Relaxed surfaces of CsN8Hf2Y3Zr2 (R-3m)

Miller indices refer to the conventional cell with roughly a = 3.3 Å, c = 69.6 Å. A slab's termination, or an adsorbate's site, needn't be the most stable one. Unless it was free, the lattice is the bulk crystal's, which may come from another functional.

A (1 0 -1 13) slab (5 Cs, 10 Hf, 40 N, 15 Y and 10 Zr atoms), relaxed in r2SCAN+rVV10 with the first 27 atoms held:
80
Lattice="3.3247 0 0 -1.6623 26.5343 0 0 0 28.9309" pbc="T T F"
N 1.662 17.131 12.317
N 1.662 25.364 12.281
Y 1.662 0.523 12.466
N 0 2.278 12.619
Zr 1.662 3.86 12.863
N 0 5.424 13.118
Y 1.662 7.175 13.272
N 0 8.926 13.427
Zr 1.662 10.489 13.681
N 0 12.071 13.926
Y 1.662 13.827 14.078
N 0 23.752 14.227
N 0 15.519 14.264
Hf 1.662 17.217 14.447
Cs 1.662 21.119 14.543
Hf 1.662 25.021 14.639
N 1.662 0.184 14.822
N 0 18.485 14.858
Y 0 1.876 15.008
N 1.662 3.632 15.16
Zr 0 5.214 15.404
N 1.662 6.778 15.659
Y 0 8.529 15.813
N 1.662 10.28 15.968
Zr 0 11.843 16.222
N 1.662 13.425 16.467
Y 0 15.181 16.619
Y 1.662 4.615 8.178
N 0 6.266 8.431
Cs 1.662 18.611 8.555
Zr 1.662 7.812 8.794
N 0 9.361 8.875
Y 1.662 11.117 9.003
N 0 12.822 9.246
N 0 21.138 9.263
Hf 1.662 14.443 9.634
Hf 1.662 22.301 9.673
N 0 15.737 9.777
N 0 24.09 9.825
Y 1.662 25.626 9.915
N 1.662 0.98 10.171
Zr 0 2.434 10.354
N 1.662 4.066 10.52
Y 0 5.763 10.773
N 1.662 7.574 10.874
Zr 0 9.181 11.19
N 1.662 10.73 11.324
Y 0 12.409 11.587
N 1.662 14.185 11.69
N 1.662 22.385 11.738
Cs 0 19.66 11.788
Hf 0 15.936 11.908
Hf 0 23.658 12.117
N 1.662 25.08 16.748
N 1.662 16.848 16.846
Hf 0 18.568 16.987
Hf 0 26.275 17.162
Cs 0 22.565 17.303
N 0 1.486 17.383
N 1.662 19.836 17.358
Y 1.662 3.263 17.49
N 0 4.956 17.737
Zr 1.662 6.508 17.937
N 0 8.12 18.221
Y 1.662 9.965 18.539
N 0 11.715 18.456
Zr 1.662 13.242 18.61
N 0 14.704 18.926
Y 1.662 16.585 19.175
N 0 18.134 19.271
N 0 26.443 19.291
Hf 0 1.207 19.438
Hf 1.662 19.92 19.426
N 1.662 2.807 19.816
N 0 21.083 19.833
Y 0 4.513 20.08
N 1.662 6.158 20.138
Zr 0 7.872 20.381
Cs 1.662 23.617 20.535
N 1.662 9.052 20.561

A (1 0 -1 13) slab (5 Cs, 10 Hf, 40 N, 15 Y and 10 Zr atoms), relaxed in r2SCAN+rVV10 with the first 30 atoms held:
80
Lattice="3.3247 0 0 -1.6623 26.5343 0 0 0 28.9335" pbc="T T F"
N 1.662 9.485 12.312
Y 0 11.236 12.466
N 1.662 12.987 12.621
Zr 0 14.551 12.876
N 1.662 16.133 13.12
Y 0 17.888 13.272
N 0 1.28 13.421
N 1.662 19.581 13.458
Hf 0 21.278 13.641
Cs 0 25.18 13.737
Hf 1.662 2.548 13.833
N 0 4.245 14.016
N 1.662 22.547 14.053
Y 1.662 5.938 14.202
N 0 7.694 14.354
Zr 1.662 9.276 14.599
N 0 10.839 14.853
Y 1.662 12.59 15.008
N 0 14.341 15.162
Zr 1.662 15.905 15.417
N 0 17.487 15.661
Y 1.662 19.242 15.813
N 1.662 2.633 15.963
N 0 20.935 15.999
Hf 1.662 22.632 16.182
Cs 0 0 16.278
Hf 0 3.902 16.374
N 1.662 5.599 16.557
N 0 23.901 16.594
Y 0 7.292 16.743
Cs 0 22.717 7.724
Y 0 15.307 8.162
N 1.662 16.869 8.443
N 1.662 25.224 8.433
Hf 0 18.536 8.865
Hf 0 26.388 8.85
N 0 1.638 9.012
N 1.662 19.793 8.985
Y 1.662 3.196 9.108
N 0 5.072 9.377
Zr 1.662 6.556 9.707
N 0 8.112 9.801
Y 1.662 9.849 9.941
N 0 11.599 10.15
Zr 1.662 13.122 10.36
N 0 14.741 10.52
Y 1.662 16.416 10.783
N 0 18.236 10.899
N 0 26.457 10.917
Cs 1.662 23.714 10.977
Hf 1.662 19.994 11.141
Hf 0 1.184 11.293
N 1.662 2.908 11.438
N 0 21.19 11.512
Y 0 4.535 11.692
N 1.662 6.327 11.803
Zr 0 7.954 12.131
N 1.662 9.003 16.978
Zr 0 10.56 17.097
N 1.662 12.155 17.405
Y 0 13.923 17.494
N 1.662 15.644 17.737
Zr 0 17.211 17.952
N 1.662 18.721 18.211
N 1.662 22.301 18.447
N 0 4.066 18.499
Y 0 20.78 18.551
Hf 0 24.06 18.62
Hf 1.662 5.322 18.668
N 1.662 25.252 18.966
N 0 6.937 19.059
Y 1.662 8.638 19.293
N 0 10.386 19.418
Zr 1.662 11.942 19.503
Cs 1.662 1.159 19.624
N 0 13.431 19.851
Y 1.662 15.215 20.071
N 0 16.809 20.134
Zr 1.662 18.57 20.379
N 0 19.712 20.568
